Relaxed structures: CuBi3O6

In CuBi3O6, every Cu atom was replaced by Ag or Au. Each began in the structure of CuBi3O6, and the atoms and the lattice relaxed within its symmetry.

CuBi3O6 (P2/m), relaxed in r2SCAN-L (VASP):
{"group": "P2/m", "cell": {"a": 3.976, "b": 5.584, "c": 6.787, "beta": 102.61}, "sites": [["Bi", "1a", 0, 0, 0], ["Bi", "2n", 0.372, 0.5, 0.7264], ["Cu", "1c", 0, 0, 0.5], ["O", "2j", 0.5, 0.2638, 0], ["O", "4o", 0.0861, 0.2344, 0.3227]]}

AgBi3O6 (P2/m), relaxed in HSE06 (our DFT code):
{"group": "P2/m", "cell": {"a": 3.98, "b": 5.651, "c": 6.944, "beta": 100.33}, "sites": [["Ag", "1c", 0, 0, 0.5], ["Bi", "1a", 0, 0, 0], ["Bi", "2n", 0.3864, 0.5, 0.7394], ["O", "2j", 0.5, 0.2677, 0], ["O", "4o", 0.0623, 0.2415, 0.3023]]}

AgBi3O6 (P2/m), relaxed in r2SCAN-L (VASP):
{"group": "P2/m", "cell": {"a": 3.952, "b": 5.7, "c": 6.985, "beta": 101.59}, "sites": [["Ag", "1c", 0, 0, 0.5], ["Bi", "1a", 0, 0, 0], ["Bi", "2n", 0.3817, 0.5, 0.7366], ["O", "2j", 0.5, 0.2665, 0], ["O", "4o", 0.0868, 0.244, 0.3057]]}

AuBi3O6 (P2/m), relaxed in HSE06 (our DFT code):
{"group": "P2/m", "cell": {"a": 3.997, "b": 5.635, "c": 6.981, "beta": 99.27}, "sites": [["Au", "1c", 0, 0, 0.5], ["Bi", "1a", 0, 0, 0], ["Bi", "2n", 0.3949, 0.5, 0.7414], ["O", "2j", 0.5, 0.268, 0], ["O", "4o", 0.0517, 0.2413, 0.2991]]}

AuBi3O6 (P2/m), relaxed in r2SCAN-L (VASP):
{"group": "P2/m", "cell": {"a": 3.981, "b": 5.683, "c": 7.014, "beta": 100.41}, "sites": [["Au", "1c", 0, 0, 0.5], ["Bi", "1a", 0, 0, 0], ["Bi", "2n", 0.3902, 0.5, 0.7387], ["O", "2j", 0.5, 0.2669, 0], ["O", "4o", 0.0737, 0.2435, 0.3014]]}

AgBi3O6 (P2/m), held on the lattice of CuBi3O6, relaxed in HSE06 (our DFT code):
{"group": "P2/m", "cell": {"a": 4.006, "b": 5.545, "c": 6.739, "beta": 102.08}, "sites": [["Ag", "1c", 0, 0, 0.5], ["Bi", "1a", 0, 0, 0], ["Bi", "2n", 0.3766, 0.5, 0.7327], ["O", "2j", 0.5, 0.2635, 0], ["O", "4o", 0.085, 0.2466, 0.3069]]}

AgBi3O6 (P2/m), held on the lattice of CuBi3O6, relaxed in r2SCAN-L (VASP):
{"group": "P2/m", "cell": {"a": 3.975, "b": 5.584, "c": 6.787, "beta": 102.6}, "sites": [["Ag", "1c", 0, 0, 0.5], ["Bi", "1a", 0, 0, 0], ["Bi", "2n", 0.3762, 0.5, 0.7309], ["O", "2j", 0.5, 0.2623, 0], ["O", "4o", 0.1043, 0.2486, 0.3095]]}
